Relaxed surfaces of CdY7Ga16 (Amm2)

Miller indices refer to the conventional cell with roughly a = 8.3 Å, b = 14.5 Å, c = 8.4 Å. A slab's termination, or an adsorbate's site, needn't be the most stable one. Unless it was free, the lattice is the bulk crystal's, which may come from another functional.

A (111) slab (2 Cd, 32 Ga and 14 Y atoms), relaxed in r2SCAN with the first 24 atoms held:
48
Lattice="8.3568 0 0 -4.1498 11.0034 0 0 0 24.5074" pbc="T T F"
Ga 4.207 4.842 10.334
Ga 0.014 4.658 10.531
Ga -2.047 10.22 10.493
Ga 2.133 10.205 10.502
Y 2.11 2.398 10.914
Y 6.273 2.401 10.918
Y 0.017 7.921 10.939
Y 4.229 7.918 10.935
Ga 4.194 0.124 11.281
Ga -2.06 5.598 11.33
Ga 2.089 5.652 11.258
Ga 0.018 0.013 11.403
Ga 0.014 1.723 13.104
Ga 2.133 7.19 13.146
Cd 3.901 4.434 13.237
Ga -2.047 7.179 13.159
Ga 4.207 1.503 13.262
Y 0.047 4.782 13.633
Y -2.058 10.27 13.618
Y 2.176 10.291 13.642
Ga 6.297 2.392 14.141
Ga 4.225 7.976 14.069
Ga 2.089 2.313 14.185
Ga 0.044 7.841 14.163
Ga 2.075 2.054 7.722
Ga 6.323 2.072 7.726
Ga 4.215 7.476 7.782
Ga 0.034 7.644 7.79
Y 2.097 5.515 8.233
Y 0.057 10.994 8.192
Y -2.028 5.518 8.254
Ga 0.026 3.321 8.353
Cd -0.002 0.238 8.549
Ga 4.196 3.075 8.579
Ga -2.078 8.596 8.608
Ga 2.149 8.582 8.619
Ga 0.053 9.519 16.037
Ga 4.231 9.475 16.09
Ga 2.105 3.937 16.158
Ga 6.339 3.934 16.169
Ga 4.227 5.134 16.243
Y 0.017 1.69 16.299
Y 4.218 1.688 16.313
Y -2.018 7.201 16.3
Y 2.11 7.192 16.29
Ga 0.04 5.127 16.72
Ga -2.039 10.621 16.716
Ga 2.145 10.609 16.728

A (111) slab (2 Cd, 32 Ga and 14 Y atoms), relaxed in r2SCAN with the first 24 atoms held:
48
Lattice="8.3568 0 0 -4.1498 11.0034 0 0 0 24.6056" pbc="T T F"
Ga 0.014 7.944 10.42
Ga 2.103 2.397 10.475
Ga 6.283 2.408 10.462
Ga 4.207 7.725 10.578
Cd 3.901 10.656 10.553
Y 4.196 0 10.949
Y 2.092 5.489 10.934
Y -2.031 5.509 10.958
Ga 0.018 3.195 11.384
Ga 4.194 3.059 11.479
Ga 2.089 8.534 11.501
Ga -2.06 8.613 11.457
Ga 4.207 4.842 13.104
Ga 0.014 4.658 13.302
Ga -2.047 10.22 13.264
Ga 2.133 10.205 13.273
Y 2.11 2.398 13.685
Y 6.273 2.401 13.688
Y 0.017 7.921 13.709
Y 4.229 7.918 13.705
Ga 2.089 5.652 14.028
Ga 4.194 0.124 14.052
Ga -2.06 5.598 14.101
Ga 0.018 0.013 14.173
Ga 4.211 10.742 7.788
Ga 2.104 5.189 7.855
Ga 6.282 5.182 7.869
Ga 0.02 10.661 7.854
Y 0.02 3.119 8.312
Y 4.182 3.129 8.327
Y -2.085 8.636 8.296
Y 2.121 8.625 8.29
Ga 6.249 0.851 8.427
Ga 2.1 0.824 8.487
Ga 0.016 6.305 8.523
Ga 4.196 6.329 8.495
Cd 4.025 4.515 15.942
Ga -0.016 1.708 16.001
Ga -2.06 7.223 15.993
Ga 2.161 7.199 15.998
Ga 4.206 1.495 16.214
Y -2.021 10.302 16.341
Y 2.123 10.296 16.337
Y 0.074 4.806 16.387
Ga 0.051 8.17 16.826
Ga 4.225 8.331 16.821
Ga 2.103 2.648 16.878
Ga 6.231 2.819 16.859

A (120) slab (2 Cd, 32 Ga and 14 Y atoms), relaxed in r2SCAN with the first 24 atoms held:
48
Lattice="8.3854 0 0 4.1927 10.9872 0 0 0 24.4979" pbc="T T F"
Ga 8.401 6.253 10.418
Ga 6.307 0.675 10.489
Ga 4.193 6.111 10.529
Ga 2.081 0.608 10.572
Y 2.105 3.843 10.899
Y 6.298 3.863 10.923
Y 4.17 9.346 10.911
Y 8.43 9.346 10.911
Ga 8.386 1.595 11.293
Ga 10.499 7.031 11.333
Ga 6.274 7.098 11.25
Ga 4.209 1.452 11.404
Ga 4.193 3.171 13.097
Ga 10.499 8.617 13.149
Ga 6.274 8.708 13.094
Ga 8.401 3.042 13.224
Y 6.321 0.716 13.609
Y 4.205 6.231 13.633
Cd 7.776 6.231 13.633
Y 2.128 0.758 13.657
Ga 8.401 9.42 14.042
Ga 2.114 3.845 14.117
Ga 6.274 3.753 14.172
Ga 4.193 9.29 14.169
Ga 2.092 3.631 7.713
Ga 6.229 3.4 7.758
Ga 8.413 8.929 7.784
Ga 4.223 9.077 7.784
Y 8.463 1.451 8.205
Y 6.301 6.957 8.239
Y 10.528 6.957 8.257
Ga 4.216 4.761 8.357
Cd 3.954 1.694 8.561
Ga 8.349 4.544 8.592
Ga 10.494 10.032 8.603
Ga 6.341 10.051 8.599
Ga 2.153 5.379 16.141
Ga 4.21 10.943 16.051
Ga 8.402 10.901 16.075
Ga 6.28 5.367 16.176
Y 4.19 3.111 16.278
Y 8.42 3.122 16.289
Y 6.301 8.604 16.264
Y 10.507 8.622 16.297
Ga 8.417 6.532 16.475
Ga 2.115 1.041 16.735
Ga 6.301 1.058 16.708
Ga 4.204 6.572 16.724

A (100) slab (2 Cd, 32 Ga and 14 Y atoms), relaxed in r2SCAN with the first 22 atoms held:
48
Lattice="8.3568 0 0 4.1498 7.2537 0 0 0 29.8965" pbc="T T F"
Ga 2.09 1.194 11.84
Ga 10.433 6.033 11.84
Ga 4.168 4.82 11.857
Ga 6.253 6.03 11.857
Ga 4.163 2.414 12.021
Ga 8.344 4.839 12.021
Y 4.196 0 13.972
Cd 8.051 0.527 13.972
Y 2.066 3.611 13.972
Y 6.26 3.616 13.972
Ga 4.163 2.414 15.924
Ga 8.344 4.839 15.924
Ga 2.09 1.194 16.104
Ga 4.168 4.82 16.088
Ga 6.253 6.03 16.088
Ga 10.433 6.033 16.104
Ga 6.238 1.212 16.193
Ga 8.356 2.441 16.193
Y 2.119 3.616 18.109
Y 6.242 3.647 18.109
Y 4.172 7.215 18.109
Y 8.316 7.21 18.109
Ga 4.18 2.399 7.911
Ga 8.348 4.817 7.911
Ga 2.099 1.197 8.02
Ga 6.264 1.195 8.029
Ga 8.358 2.41 8.029
Ga 4.167 4.814 8.014
Ga 6.259 6.027 8.014
Ga 10.425 6.026 8.02
Y 2.098 3.611 9.798
Y 6.256 3.622 9.792
Y 4.162 7.232 9.782
Y 8.33 7.226 9.798
Ga 6.244 1.208 11.765
Ga 8.357 2.434 11.765
Ga 6.255 1.202 19.977
Ga 8.357 2.421 19.977
Ga 2.062 1.162 20.243
Ga 10.474 6.041 20.243
Ga 4.159 2.402 20.255
Ga 4.173 4.823 20.272
Ga 8.357 4.836 20.255
Ga 6.248 6.026 20.272
Y 4.318 0.041 22.027
Y 6.314 3.522 22.006
Y 10.327 3.526 22.027
Cd 7.837 0.895 22.548

A (101) slab (4 Cd, 64 Ga and 28 Y atoms), relaxed in r2SCAN with the first 48 atoms held:
96
Lattice="11.7802 0 0 0 14.458 0 0 0 25.7871" pbc="T T F"
Ga 4.355 2.416 10.595
Ga 10.271 2.406 10.644
Ga 4.355 12.042 10.595
Ga 10.271 12.052 10.644
Y 1.486 3.599 10.684
Y 7.36 3.582 10.7
Ga 4.471 4.823 10.734
Ga 4.471 9.635 10.734
Y 1.486 10.859 10.684
Y 7.36 10.876 10.7
Ga 10.409 4.813 10.761
Ga 10.409 9.645 10.761
Cd 0.434 0 11.722
Ga 8.739 6.005 12.031
Ga 8.739 8.453 12.031
Y 5.906 0 12.134
Ga 8.79 1.205 12.129
Ga 8.79 13.252 12.129
Ga 3.063 1.224 12.248
Ga 2.965 6.023 12.196
Y 5.858 7.229 12.181
Y 11.771 7.229 12.159
Ga 2.965 8.434 12.196
Ga 3.063 13.234 12.248
Ga 1.37 4.813 13.54
Ga 1.37 9.645 13.54
Y 4.375 3.647 13.645
Y 10.282 3.63 13.629
Ga 7.287 4.823 13.588
Ga 7.287 9.635 13.588
Y 4.375 10.811 13.645
Y 10.282 10.828 13.629
Ga 1.486 2.406 13.679
Ga 7.425 2.416 13.706
Ga 7.425 12.042 13.706
Ga 1.486 12.052 13.679
Cd 9.23 7.229 14.667
Ga 5.755 1.224 14.976
Ga 5.755 13.234 14.976
Y 2.874 0 15.126
Y 8.787 0 15.104
Ga 11.761 1.205 15.141
Ga 5.805 6.023 15.074
Y 2.922 7.229 15.079
Ga 5.805 8.434 15.074
Ga 11.761 13.252 15.141
Ga 0.078 6.005 15.192
Ga 0.078 8.453 15.192
Ga 7.649 2.384 7.767
Ga 1.869 2.452 7.789
Y 4.519 3.655 7.835
Ga 7.634 4.834 7.76
Ga 7.634 9.624 7.76
Y 4.519 10.803 7.835
Ga 1.869 12.005 7.789
Ga 7.649 12.074 7.767
Y 10.301 3.642 7.891
Ga 1.872 4.988 7.921
Ga 1.872 9.47 7.921
Y 10.301 10.816 7.891
Cd 3.507 7.229 8.016
Ga 0.028 1.242 8.98
Ga 0.028 13.216 8.98
Ga 5.932 1.22 9.118
Ga 5.957 6.004 9.143
Ga 11.745 6.022 9.072
Ga 11.745 8.436 9.072
Ga 5.957 8.454 9.143
Ga 5.932 13.238 9.118
Y 2.974 0 9.16
Y 8.835 0 9.195
Y 8.845 7.229 9.184
Ga 10.13 2.373 16.558
Y 7.233 3.326 16.632
Y 1.353 3.668 16.604
Y 1.353 10.79 16.604
Y 7.233 11.132 16.632
Ga 10.13 12.085 16.558
Ga 4.275 2.306 16.692
Ga 4.321 4.758 16.662
Ga 4.321 9.7 16.662
Ga 4.275 12.152 16.692
Ga 10.273 4.798 16.831
Ga 10.273 9.66 16.831
Ga 8.136 6.02 17.064
Ga 8.136 8.438 17.064
Cd 6.25 0 17.49
Ga 2.352 1.253 17.908
Y 5.535 7.229 17.906
Y 11.764 7.229 17.88
Ga 2.352 13.205 17.908
Y 11.551 0 17.998
Ga 2.636 5.988 17.995
Ga 2.636 8.47 17.995
Ga 8.665 1.235 18.281
Ga 8.665 13.223 18.281

A (211) slab (3 Cd, 48 Ga and 21 Y atoms), relaxed in r2SCAN with the first 31 atoms held:
72
Lattice="8.3568 0 0 0.0572 16.7009 0 0 0 26.732" pbc="T T F"
Ga 8.357 1.02 11.2
Ga 0.044 9.365 11.244
Ga 4.193 1.13 11.447
Ga 4.207 9.521 11.464
Ga 2.176 16.654 11.809
Ga 6.324 16.681 11.895
Ga 2.117 8.394 12.005
Ga 6.325 8.454 12.073
Y 2.097 3.141 12.547
Y 6.291 3.137 12.549
Y 2.088 11.491 12.547
Y 6.322 11.518 12.531
Ga 2.131 14.584 13.091
Ga 6.311 14.59 13.107
Ga 2.104 6.286 13.188
Ga 6.281 6.296 13.201
Ga 8.37 5.17 13.636
Ga 8.396 13.539 13.706
Ga 4.189 5.235 13.787
Ga 4.22 13.636 13.839
Cd 0.306 0.458 14.077
Y 4.16 0 14.338
Y 0.041 8.313 14.36
Y 4.185 8.317 14.357
Ga 4.193 3.064 14.837
Ga 4.207 11.42 14.794
Ga 0.044 11.53 15.04
Ga 8.357 3.22 15.058
Ga 6.325 10.353 15.402
Ga 2.117 10.381 15.488
Ga 6.267 2.093 15.599
Ga 4.232 16.308 8.215
Ga 8.408 16.334 8.187
Ga 2.142 15.102 8.768
Ga 6.32 15.099 8.766
Y 2.079 1.4 9.056
Y 6.266 1.402 9.07
Y 2.267 9.39 9.187
Y 6.202 9.462 9.197
Cd 4.335 6.889 9.32
Ga 0.056 11.41 9.724
Ga 2.122 12.717 9.725
Ga 6.329 12.708 9.711
Ga 4.214 11.476 9.777
Ga 6.137 4.719 9.894
Ga 2.325 4.89 10.033
Ga 4.174 3.265 10.068
Ga 0.037 3.422 10.129
Y 8.328 6.349 10.837
Y 4.234 14.541 10.828
Y 8.401 14.571 10.818
Ga 2.126 2.144 15.754
Y 2.075 5.303 16.073
Y 6.282 5.289 16.076
Y 2.217 13.457 16.136
Y 6.242 13.443 16.169
Ga 8.404 15.334 16.665
Ga 2.085 8.32 16.813
Ga 6.265 8.279 16.766
Ga 2.157 16.515 16.778
Ga 6.297 16.519 16.755
Ga 4.171 7.093 17.19
Ga 4.232 15.294 17.187
Ga 8.357 7.252 17.548
Y 8.258 10.245 17.704
Cd 4.72 10.976 17.715
Y 4.209 1.76 17.847
Y 8.335 1.776 17.783
Ga 8.362 4.802 18.136
Ga 4.176 4.767 18.188
Ga 2.09 3.517 18.642
Ga 6.274 3.554 18.67
